Relaxed structures from a DFT study of an O vacancy near the interface of amorphous Al2O3 on amorphous In3GaZn2O8

They can include metastable forms and reference structures, such as a clean host or a free molecule. Learned potentials proposed many of the starting structures, and made any amorphous part.

A reaction's end (Al52Ga10H2In30O157Zn20, charge +2), relaxed in r2SCAN:
271
Lattice="11 0 0 0 11 0 0 0 26.1985" pbc="T T T"
O 7.539 9.51 0.231
O 0.309 10.072 0.204
In 8.181 3.548 0.462
O 5.491 7.174 0.544
In 2.539 3.757 0.691
Zn 6.979 0.279 0.828
Zn 3.589 0.355 0.773
O 9.216 5.197 1.002
O 5.981 3.196 1.149
Ga 5.709 5.303 1.058
In 3.436 7.473 1.095
O 1.298 7.744 1.13
In 9.386 9.103 1.085
O 3.843 5.234 1.423
In 0.086 6.033 1.441
Zn 0.018 2.421 1.647
O 9.149 2.228 1.702
O 3.263 9.682 1.723
O 3.281 2.038 1.91
Zn 1.328 9.72 1.962
O 1.01 3.984 2.267
O 5.855 0.13 2.407
O 9.462 7.492 2.405
O 0.851 0.79 2.557
O 8.85 10.521 2.568
O 6.526 5.676 2.733
Zn 8.463 5.739 2.732
In 5.325 2.124 2.804
O 3.914 7.275 3.151
Zn 4.125 5.21 3.434
Ga 10.318 0.08 3.527
Ga 2.332 1.529 3.475
Zn 8.867 2.724 3.546
O 0.575 6.512 3.615
O 0.25 9.437 3.638
In 4.273 9.452 3.568
O 7.156 1.968 3.944
O 9.44 4.505 4.011
Ga 10.201 7.737 4.131
O 4.719 3.544 4.199
O 6.154 8.923 4.178
In 7.261 10.7 4.152
O 3.563 0.376 4.267
In 0.648 4.435 4.329
Zn 2.311 7.127 4.313
O 10.04 1.503 4.607
In 6.428 6.901 4.592
O 2.654 5.292 4.83
O 1.77 2.577 4.88
O 8.551 7.133 5.011
O 2.959 8.72 5.235
Zn 1.188 9.487 5.387
In 6.323 2.885 5.634
O 8.856 10.157 5.566
O 6.858 5.001 5.68
O 10.858 8.094 5.91
Zn 4.323 0.491 6.048
O 6.354 0.477 5.992
In 8.964 4.994 6.069
In 3.152 3.889 6.192
O 0.11 4.838 6.319
O 5.169 6.942 6.285
In 9.158 1.036 6.48
Zn 1.192 1.577 6.516
O 4.524 2.37 6.602
O 8.142 2.952 6.753
In 8.888 8.413 6.862
O 1.207 10.649 6.874
Zn 0.397 6.563 7.079
In 3.89 8.256 7.147
Zn 5.872 5.48 7.324
O 10.628 1.953 7.519
O 4.304 10.306 7.631
O 2.133 2.834 7.727
O 9.368 6.431 7.663
O 1.793 7.751 7.887
O 7.179 8.74 8.018
In 6.439 10.754 8.015
O 4.182 4.712 8.075
Ga 0.938 9.462 8.224
O 8.368 0.548 8.399
In 4.013 2.538 8.687
O 10.185 9.152 8.814
O 5.957 1.702 8.919
In 7.795 2.766 8.857
O 6.841 4.815 8.92
In 0.382 3.017 9.074
Zn 8.645 5.598 9.255
O 4.371 8.031 9.269
O 9.46 3.854 9.72
Zn 2.295 7.488 9.833
O 1.817 9.656 9.848
In 6.572 8.159 9.943
In 3.947 10.126 9.868
O 3.229 1.106 10.019
In 4.838 5.193 10.049
In 9.265 0.06 10.193
O 6.069 10.207 10.236
O 10.827 1.371 10.425
O 1.799 3.701 10.406
O 8.517 7.182 10.439
Ga 10.173 8.034 10.352
O 0.551 6.895 10.649
Zn 1.452 0.417 10.662
O 4.641 3.24 10.712
Zn 5.983 1.68 10.931
O 7.97 1.681 10.897
O 3.214 6.279 11.077
O 6.028 6.469 11.176
Ga 2.997 2.667 11.511
O 9.853 9.489 11.547
In 9.304 2.95 11.838
In 1.448 5.269 11.85
O 3.753 9.525 11.995
Zn 7.891 6.341 12.149
O 2.106 1.214 12.331
In 4.491 7.471 12.288
O 10.797 4.122 12.529
O 5.323 1.221 12.69
O 7.985 4.5 12.671
O 6.276 8.559 12.654
Zn 5.567 10.34 12.68
O 2.877 3.981 12.813
O 10.035 1.402 13.306
Ga 9.946 8.899 13.309
Ga 0.854 1.417 13.61
O 8.723 7.492 13.554
In 2.483 9.5 13.627
O 0.662 8.349 13.722
O 3.407 7.576 14.006
Ga 5.893 1.988 14.225
O 1.081 5.598 14.178
O 5.64 3.855 14.317
Al 0.018 4.227 14.254
Al 7.458 4.151 14.295
Zn 3.755 4.353 14.36
O 7.698 2.383 14.518
In 7.154 8.527 14.543
O 1.3 10.918 14.593
O 6.351 10.446 14.671
O 0.965 2.837 14.76
O 9.387 9.868 14.831
Al 0.841 7.098 14.969
In 9.187 1.051 15.203
O 9.576 4.462 15.3
O 7.313 5.614 15.396
O 4.01 5.756 15.825
Al 3.665 7.652 15.826
O 3.122 9.411 15.758
O 10.298 7.255 15.865
O 5.648 7.642 15.916
O 5.255 1.536 15.963
Al 8.976 6.074 15.992
Al 5.717 5.763 16.234
Al 6.169 0.04 16.292
O 3.022 3.517 16.274
O 1.968 6.963 16.302
Al 9.798 8.927 16.313
Al 1.834 10.514 16.262
Al 1.262 2.616 16.525
O 8.132 8.251 16.625
O 10.428 2.044 16.711
Al 2.373 5.21 16.651
O 7.871 0.334 16.783
O 2.104 1.118 16.89
O 0.299 9.725 16.95
Al 4.535 2.848 16.952
O 0.688 4.336 17.012
Al 9.813 3.687 17.174
O 5.723 4.165 17.217
O 5.55 9.826 17.432
Al 6.563 8.23 17.479
O 8.083 2.944 17.636
O 8.884 5.295 17.615
O 3.929 7.724 17.911
Al 7.304 4.474 18.024
O 6.441 6.346 17.958
Al 7.962 1.319 18.237
Al 4.092 9.394 18.33
O 2.607 10.257 18.282
O 2.554 5.308 18.425
O 4.172 2.081 18.475
H 5.75 6.263 18.642
Al 2.539 1.145 18.719
Al 0.834 9.648 18.68
O 1.435 2.597 18.769
Al 2.678 6.972 18.91
Al 1.074 4.402 19.008
O 6.47 0.782 19.065
O 10.208 3.553 19.064
O 1.329 8.039 19.189
O 6.871 8.623 19.216
O 9.289 0.952 19.345
O 10.114 9.115 19.27
O 0.022 5.836 19.37
O 0.741 0.242 19.537
Al 10.86 1.908 19.458
H 7.654 4.526 19.68
Al 9.455 5.075 19.812
Al 10.656 7.488 19.901
Al 5.033 1.652 19.974
Al 6.38 10.229 20.038
O 8.863 6.799 20.155
O 4.604 9.375 20.155
Al 9.452 10.421 20.23
O 3.325 0.919 20.42
O 3.407 6.784 20.537
Al 7.297 7.413 20.455
O 5.914 6.251 20.672
O 1.729 4.379 20.885
O 5.895 2.93 20.975
O 7.899 10.206 20.989
O 0.377 1.955 21.224
O 5.579 0.406 21.297
Al 4.779 7.735 21.264
Al 0.897 0.244 21.439
Al 5.864 4.651 21.525
O 9.772 4.656 21.537
O 2.017 9.85 21.51
Al 3.745 10.487 21.467
Al 2.821 5.544 21.637
O 0.09 7.482 21.611
O 10.341 10.465 21.721
O 6.486 8.325 21.871
Al 1.27 3.148 22.073
O 4.201 4.587 22.248
Al 6.487 1.683 22.343
Al 1.619 8.23 22.381
Al 0.032 5.81 22.48
O 3.687 8.395 22.53
Al 7.519 9.597 22.617
O 8.127 2.341 22.713
O 7.1 4.921 22.82
O 1.835 6.404 22.798
Al 8.781 4.205 22.947
O 2.648 2.451 23.016
O 0.563 4.135 23.317
O 3.94 10.978 23.251
O 0.953 0.44 23.384
Al 10.408 10.083 23.43
O 6.866 0.046 23.454
O 8.938 8.967 23.456
Al 4.023 3.399 23.57
O 5.511 2.44 23.662
O 9.671 5.943 23.656
O 0.689 8.862 23.845
Al 2.576 0.871 23.854
O 4.951 6.455 23.937
Al 4.091 7.917 24.186
Al 8.636 1.7 24.306
Al 6.49 5.814 24.266
Al 9.175 7.432 24.398
Al 5.333 10.819 24.356
O 9.803 0.396 24.578
O 9.323 3.442 24.591
O 7.489 7.164 24.844
O 5.338 9.105 24.769
Al 0.06 3.878 24.982
O 3.948 3.39 25.331
O 2.758 8.05 25.303
Al 0.493 0.619 25.409
O 2.308 0.601 25.532
O 7.431 1.827 25.609
Al 5.646 2.602 25.591
O 6.521 4.638 25.574
Al 0.963 8.419 25.608
O 5.15 0.788 25.819
O 10.212 7.778 25.765
Al 6.495 8.264 25.834
O 0.426 2.352 25.861
O 1.002 4.985 25.967

A reaction's end (Al52Ga10H2In30O157Zn20, charge +2), relaxed in r2SCAN:
271
Lattice="11 0 0 0 11 0 0 0 26.1985" pbc="T T T"
O 0.306 10.074 0.218
O 7.529 9.518 0.254
In 8.191 3.541 0.466
O 5.487 7.173 0.569
In 2.528 3.746 0.71
Zn 3.588 0.34 0.768
Zn 6.947 0.283 0.827
O 9.205 5.194 1.023
Ga 5.7 5.299 1.081
In 3.428 7.465 1.106
In 9.38 9.114 1.089
O 5.967 3.197 1.173
O 1.289 7.745 1.151
O 3.832 5.226 1.443
In 0.071 6.037 1.439
O 9.148 2.219 1.714
Zn 0.016 2.397 1.659
O 3.256 9.677 1.734
O 3.273 2.02 1.923
Zn 1.32 9.721 1.971
O 1.006 3.961 2.285
O 5.84 0.116 2.422
O 9.445 7.495 2.407
O 0.842 0.771 2.582
O 8.845 10.515 2.588
Zn 8.454 5.736 2.746
In 5.309 2.116 2.813
O 6.517 5.666 2.757
O 3.912 7.267 3.165
Zn 4.101 5.196 3.448
Ga 2.324 1.516 3.484
Zn 8.858 2.713 3.55
Ga 10.308 0.069 3.551
O 0.558 6.497 3.617
In 4.27 9.448 3.567
O 0.239 9.424 3.651
O 7.144 1.961 3.948
O 9.426 4.493 4.023
Ga 10.193 7.73 4.123
In 7.254 10.692 4.146
O 4.695 3.53 4.222
O 6.138 8.921 4.217
O 3.556 0.365 4.28
In 0.631 4.422 4.335
Zn 2.295 7.114 4.299
O 10.032 1.499 4.625
In 6.408 6.887 4.588
O 2.631 5.282 4.846
O 1.758 2.56 4.891
O 8.537 7.116 5.006
O 2.933 8.711 5.226
Zn 1.168 9.478 5.397
In 6.313 2.874 5.637
O 8.856 10.15 5.56
O 6.852 4.984 5.689
O 10.842 8.075 5.915
Zn 4.327 0.478 6.048
O 6.363 0.476 6.001
In 8.95 4.978 6.077
In 3.139 3.854 6.184
O 0.088 4.819 6.328
O 5.137 6.896 6.266
In 9.135 1.023 6.486
Zn 1.161 1.563 6.518
O 4.523 2.347 6.62
O 8.121 2.936 6.773
In 8.875 8.39 6.823
O 1.177 10.633 6.89
Zn 0.381 6.54 7.084
In 3.859 8.223 7.106
Zn 5.849 5.448 7.318
O 10.602 1.938 7.531
O 4.314 10.269 7.618
O 2.116 2.804 7.729
O 9.347 6.422 7.681
O 1.762 7.741 7.885
O 7.159 8.721 7.947
In 6.436 10.74 8.009
O 4.157 4.683 8.069
Ga 0.901 9.444 8.234
O 8.353 0.523 8.415
In 3.99 2.511 8.693
In 7.779 2.733 8.867
O 6.806 4.815 8.937
O 10.149 9.156 8.856
O 5.941 1.664 8.958
In 0.366 2.978 9.094
O 4.372 7.963 9.197
Zn 8.64 5.547 9.26
O 9.435 3.809 9.733
Zn 2.261 7.497 9.829
In 6.541 8.036 9.802
O 1.808 9.617 9.849
In 3.937 10.071 9.818
O 3.246 1.047 9.994
In 4.768 5.203 10.032
In 9.258 0.017 10.207
Ga 10.115 7.992 10.349
O 6.075 10.061 10.254
O 10.835 1.301 10.422
O 1.808 3.696 10.383
O 8.468 7.125 10.46
O 0.507 6.873 10.617
Zn 1.487 0.406 10.652
O 4.61 3.248 10.718
O 7.958 1.642 10.92
Zn 5.966 1.775 10.965
O 3.191 6.31 11.066
O 5.978 6.472 11.179
Ga 2.977 2.706 11.541
O 9.738 9.387 11.595
In 1.425 5.295 11.807
In 9.25 2.93 11.881
O 3.776 9.449 11.947
Zn 7.788 6.349 12.179
O 2.134 1.219 12.324
In 4.504 7.437 12.338
Zn 5.679 10.246 12.337
O 10.813 4.062 12.45
O 5.334 1.075 12.623
O 7.9 4.485 12.645
O 2.859 4.05 12.802
O 6.35 8.504 12.78
O 10.063 1.406 13.323
Ga 9.958 8.818 13.338
Ga 0.879 1.403 13.609
In 2.547 9.53 13.629
O 0.695 8.378 13.709
O 8.741 7.279 13.775
O 1.006 5.671 14.046
O 3.418 7.59 14.028
Ga 5.914 1.681 14.242
O 5.509 3.585 14.21
Al 7.214 4.038 14.189
Al 0.094 4.203 14.157
O 7.682 2.334 14.438
Zn 3.745 4.282 14.391
In 7.174 8.73 14.633
O 1.343 10.926 14.6
O 1.073 2.861 14.711
O 9.36 9.849 14.778
O 6.407 10.667 14.751
Al 0.863 7.118 14.952
In 9.183 1.085 15.203
O 9.67 4.454 15.174
O 7.242 5.498 15.303
Al 8.981 6.122 15.338
O 3.14 9.423 15.749
O 4.074 5.785 15.842
O 10.294 7.289 15.842
Al 3.682 7.669 15.852
O 5.691 7.686 15.948
O 5.283 1.565 16.058
O 3.062 3.554 16.28
Al 5.768 5.866 16.339
O 1.982 6.946 16.269
Al 9.814 8.966 16.314
Al 1.874 10.537 16.287
Al 6.228 0.128 16.443
Al 1.319 2.645 16.484
O 10.487 2.088 16.641
O 8.112 8.509 16.639
Al 2.442 5.24 16.678
O 7.944 0.44 16.835
O 2.15 1.158 16.878
O 0.311 9.754 16.945
Al 4.587 2.91 16.971
O 0.741 4.358 16.992
Al 9.903 3.738 17.061
O 5.755 4.239 17.23
O 8.995 5.412 17.327
O 5.542 9.856 17.432
Al 6.565 8.295 17.48
O 8.159 3.063 17.596
H 9.463 6.1 17.824
Al 7.348 4.592 17.95
O 3.918 7.766 17.886
O 6.696 6.407 17.994
O 2.601 10.287 18.244
Al 7.982 1.427 18.29
Al 4.096 9.433 18.341
O 2.588 5.341 18.445
O 4.197 2.162 18.496
Al 2.583 1.193 18.711
Al 0.848 9.667 18.686
O 1.458 2.622 18.775
O 10.232 3.59 19.041
Al 1.13 4.416 19.012
Al 2.739 7 18.954
O 6.494 0.799 19.081
O 1.354 8.05 19.197
O 6.832 8.62 19.235
O 0.041 5.839 19.341
O 10.132 9.127 19.275
O 9.319 1.012 19.36
O 0.746 0.259 19.54
Al 10.892 1.932 19.463
H 7.749 4.596 19.6
Al 7.184 6.961 19.706
Al 10.675 7.5 19.906
Al 5.087 1.678 19.968
Al 9.556 5.014 19.953
O 8.882 6.72 19.956
O 4.538 9.429 20.134
Al 6.361 10.116 20.235
Al 9.461 10.45 20.225
O 3.345 0.959 20.398
O 3.46 6.797 20.567
O 5.97 6.305 20.82
O 1.744 4.401 20.899
O 5.931 2.989 20.986
O 7.942 10.29 21.024
O 0.394 1.98 21.229
O 5.581 0.474 21.325
Al 4.818 7.796 21.333
Al 0.898 0.263 21.445
O 2.03 9.892 21.521
Al 3.753 10.544 21.452
O 9.801 4.645 21.629
Al 5.865 4.686 21.605
O 0.088 7.461 21.618
Al 2.838 5.572 21.664
O 10.362 10.464 21.719
O 6.191 8.772 21.928
Al 1.294 3.16 22.091
Al 6.496 1.733 22.346
O 4.196 4.602 22.298
Al 1.648 8.243 22.399
Al 0.06 5.819 22.565
O 3.585 8.352 22.568
Al 7.521 9.646 22.626
O 8.14 2.37 22.728
O 1.824 6.396 22.829
O 7.113 4.909 22.893
O 2.662 2.435 23.021
Al 8.778 4.189 23.025
O 3.957 10.975 23.251
O 0.945 0.453 23.404
O 0.59 4.122 23.356
Al 10.403 10.076 23.426
O 6.94 0.13 23.517
O 8.929 8.966 23.46
Al 4.016 3.396 23.595
O 5.518 2.464 23.682
O 9.686 5.938 23.717
Al 2.583 0.85 23.857
O 4.981 6.505 23.94
O 0.687 8.863 23.854
Al 4.085 7.946 24.205
Al 8.572 1.628 24.304
Al 6.496 5.829 24.307
Al 5.36 10.835 24.349
Al 9.169 7.445 24.415
O 9.796 0.379 24.588
O 9.325 3.41 24.636
O 5.317 9.135 24.82
O 7.492 7.177 24.882
Al 0.061 3.852 25.008
O 2.751 8.044 25.33
Al 0.494 0.611 25.399
O 3.937 3.391 25.353
O 2.312 0.573 25.532
O 7.417 1.833 25.643
Al 5.638 2.611 25.613
O 6.511 4.645 25.608
Al 0.961 8.425 25.622
O 5.146 0.796 25.824
O 10.211 7.786 25.781
O 0.452 2.335 25.887
Al 6.48 8.274 25.856
O 0.99 4.974 25.991

A reaction's end (Al52Ga10H2In30O157Zn20, charge +2), relaxed in r2SCAN:
271
Lattice="11 0 0 0 11 0 0 0 26.1985" pbc="T T T"
O 0.303 10.047 0.222
O 7.536 9.496 0.261
In 8.203 3.528 0.458
O 5.49 7.144 0.551
In 2.53 3.738 0.714
Zn 3.598 0.332 0.783
Zn 6.969 0.264 0.847
O 9.204 5.187 1.017
Ga 5.706 5.275 1.082
In 3.441 7.452 1.108
In 9.389 9.096 1.093
O 5.982 3.186 1.181
O 1.305 7.725 1.151
O 3.837 5.214 1.445
In 0.073 6.024 1.436
O 9.154 2.214 1.719
Zn 0.021 2.397 1.656
O 3.261 9.664 1.738
O 3.276 2.018 1.927
Zn 1.326 9.706 1.971
O 1.002 3.965 2.283
O 5.843 0.111 2.431
O 9.446 7.482 2.412
O 0.846 0.77 2.576
O 8.841 10.511 2.583
Zn 8.452 5.728 2.741
In 5.312 2.109 2.821
O 6.516 5.663 2.757
O 3.924 7.261 3.167
Zn 4.113 5.195 3.449
Ga 10.308 0.072 3.538
Ga 2.324 1.515 3.486
Zn 8.86 2.713 3.554
O 0.56 6.498 3.62
O 0.233 9.422 3.641
In 4.274 9.446 3.573
O 7.148 1.959 3.955
O 9.427 4.494 4.023
Ga 10.189 7.725 4.131
O 4.7 3.528 4.222
O 6.144 8.92 4.214
In 7.256 10.692 4.16
O 3.558 0.366 4.28
In 0.632 4.425 4.336
Zn 2.3 7.115 4.298
O 10.032 1.492 4.625
In 6.411 6.889 4.592
O 2.635 5.283 4.839
O 1.758 2.565 4.887
O 8.537 7.12 5.017
O 2.941 8.71 5.226
Zn 1.173 9.477 5.38
In 6.314 2.875 5.642
O 8.846 10.151 5.578
O 6.846 4.987 5.692
O 10.844 8.082 5.914
O 6.354 0.481 6.007
Zn 4.317 0.486 6.053
In 8.948 4.989 6.074
In 3.141 3.867 6.184
O 0.088 4.82 6.331
O 5.148 6.918 6.279
In 9.135 1.027 6.491
Zn 1.167 1.567 6.516
O 4.518 2.358 6.62
O 8.129 2.944 6.77
In 8.874 8.401 6.851
O 1.199 10.638 6.867
Zn 0.381 6.547 7.08
In 3.862 8.236 7.122
Zn 5.849 5.463 7.323
O 10.612 1.913 7.545
O 4.3 10.288 7.627
O 2.111 2.824 7.724
O 9.348 6.426 7.674
O 1.769 7.744 7.881
O 7.153 8.741 7.984
In 6.425 10.754 8.021
O 4.158 4.702 8.074
Ga 0.902 9.45 8.207
O 8.342 0.547 8.422
In 3.984 2.536 8.693
O 10.151 9.149 8.809
O 5.932 1.687 8.949
In 7.769 2.761 8.865
O 6.811 4.821 8.937
In 0.359 3.007 9.078
O 4.354 7.996 9.226
Zn 8.63 5.584 9.263
O 9.433 3.843 9.729
Zn 2.259 7.5 9.827
O 1.787 9.648 9.829
In 3.913 10.105 9.826
In 6.532 8.095 9.862
O 3.215 1.09 10.011
In 4.79 5.214 10.041
In 9.242 0.065 10.213
Ga 10.13 8.028 10.339
O 6.043 10.127 10.27
O 10.81 1.361 10.441
O 1.787 3.7 10.391
O 8.477 7.17 10.446
Zn 1.44 0.413 10.646
O 0.513 6.895 10.629
O 4.604 3.262 10.714
O 7.942 1.695 10.923
Zn 5.957 1.781 10.956
O 3.186 6.299 11.067
O 5.987 6.486 11.188
Ga 2.966 2.675 11.519
O 9.791 9.468 11.55
In 1.43 5.287 11.823
In 9.263 2.969 11.863
O 3.72 9.487 11.942
Zn 7.834 6.39 12.182
O 2.097 1.198 12.327
In 4.463 7.462 12.32
Zn 5.598 10.306 12.414
O 10.789 4.118 12.488
O 5.302 1.153 12.644
O 7.943 4.542 12.712
O 2.842 3.997 12.804
O 6.239 8.55 12.753
O 10.022 1.434 13.324
Ga 9.932 8.883 13.31
Ga 0.84 1.412 13.602
O 8.687 7.477 13.628
In 2.487 9.55 13.608
O 0.659 8.382 13.691
O 3.349 7.599 14.006
O 1.062 5.638 14.106
Ga 5.91 1.782 14.236
O 5.56 3.688 14.215
Al 0.062 4.226 14.199
Al 7.287 4.082 14.252
Zn 3.746 4.284 14.368
O 7.682 2.372 14.535
In 7.183 8.695 14.573
O 1.295 10.937 14.608
O 1.01 2.849 14.73
O 6.425 10.639 14.695
O 9.396 9.898 14.81
Al 0.858 7.125 14.928
In 9.189 1.081 15.23
O 9.694 4.455 15.293
O 7.308 5.378 15.611
O 3.121 9.434 15.728
O 3.997 5.793 15.797
O 10.303 7.294 15.838
Al 3.625 7.681 15.821
Al 9.073 6.024 15.902
O 5.677 7.65 15.914
O 5.254 1.547 16.015
O 3.034 3.534 16.254
O 1.943 6.965 16.289
Al 9.814 8.966 16.305
Al 1.853 10.533 16.278
Al 6.205 0.096 16.371
Al 5.631 5.884 16.402
Al 1.31 2.624 16.485
O 8.125 8.411 16.609
O 10.467 2.065 16.709
Al 2.401 5.234 16.655
O 7.905 0.403 16.837
O 2.145 1.142 16.886
Al 4.527 2.858 16.967
O 0.312 9.742 16.957
O 0.762 4.325 17.054
Al 9.946 3.713 17.201
O 5.645 4.215 17.189
Al 6.565 8.274 17.444
O 5.541 9.828 17.388
Al 7.357 4.569 17.474
O 9.025 5.273 17.563
O 8.049 2.992 17.765
O 3.932 7.744 17.868
O 6.665 6.342 17.986
O 2.616 10.263 18.246
Al 7.939 1.324 18.33
Al 4.114 9.41 18.336
O 2.658 5.311 18.418
O 4.204 2.088 18.495
Al 2.588 1.141 18.725
Al 0.861 9.637 18.686
O 1.481 2.572 18.812
Al 2.762 6.969 18.95
O 6.472 0.698 19.132
O 10.255 3.526 19.085
Al 1.247 4.364 19.052
O 1.389 8.035 19.206
O 6.838 8.585 19.205
O 10.142 9.08 19.278
O 9.317 0.952 19.372
O 0.205 5.805 19.437
Al 10.902 1.877 19.482
O 0.754 0.216 19.555
H 7.926 3.811 19.675
Al 7.194 6.926 19.663
Al 9.691 5.032 19.865
Al 10.713 7.468 19.894
Al 5.074 1.618 19.991
O 8.873 6.623 19.954
H 7.769 4.39 20.139
O 4.548 9.387 20.132
Al 6.363 10.067 20.248
Al 9.47 10.394 20.241
O 3.348 0.91 20.419
O 3.49 6.744 20.564
O 6.005 6.228 20.794
O 1.838 4.31 20.899
O 5.909 2.943 21.005
O 7.948 10.233 21.034
O 0.398 1.938 21.25
Al 4.836 7.74 21.342
O 5.575 0.422 21.361
Al 0.903 0.225 21.462
O 2.031 9.858 21.534
Al 3.761 10.487 21.474
Al 5.844 4.642 21.639
O 9.822 4.64 21.586
O 0.066 7.465 21.621
Al 2.854 5.534 21.672
O 10.366 10.428 21.734
O 6.208 8.716 21.921
Al 1.314 3.115 22.099
O 4.196 4.57 22.342
Al 6.497 1.687 22.361
Al 1.64 8.218 22.397
Al 0.046 5.804 22.536
O 3.593 8.329 22.556
Al 7.525 9.604 22.638
O 8.146 2.338 22.716
O 1.813 6.371 22.795
O 7.125 4.87 22.891
O 2.664 2.388 23.047
Al 8.804 4.17 22.995
O 0.597 4.101 23.338
O 3.957 10.929 23.278
O 0.947 0.411 23.422
Al 10.406 10.046 23.442
O 6.949 0.096 23.526
O 8.933 8.937 23.48
Al 4.016 3.346 23.617
O 5.522 2.423 23.696
O 9.686 5.908 23.705
Al 2.584 0.803 23.878
O 5.018 6.509 23.886
O 0.691 8.828 23.862
Al 4.103 7.932 24.197
Al 8.584 1.614 24.302
Al 6.512 5.806 24.3
Al 9.184 7.411 24.422
Al 5.371 10.816 24.366
O 9.797 0.357 24.596
O 9.335 3.389 24.617
O 5.336 9.112 24.82
O 7.508 7.145 24.893
Al 0.071 3.833 24.994
O 2.767 8.014 25.323
Al 0.492 0.59 25.41
O 3.946 3.365 25.37
O 2.31 0.547 25.554
O 7.429 1.816 25.645
Al 5.652 2.59 25.625
O 6.506 4.62 25.6
Al 0.973 8.395 25.625
O 5.158 0.775 25.84
O 10.225 7.749 25.79
O 0.452 2.319 25.883
Al 6.496 8.25 25.858
O 0.994 4.957 25.981
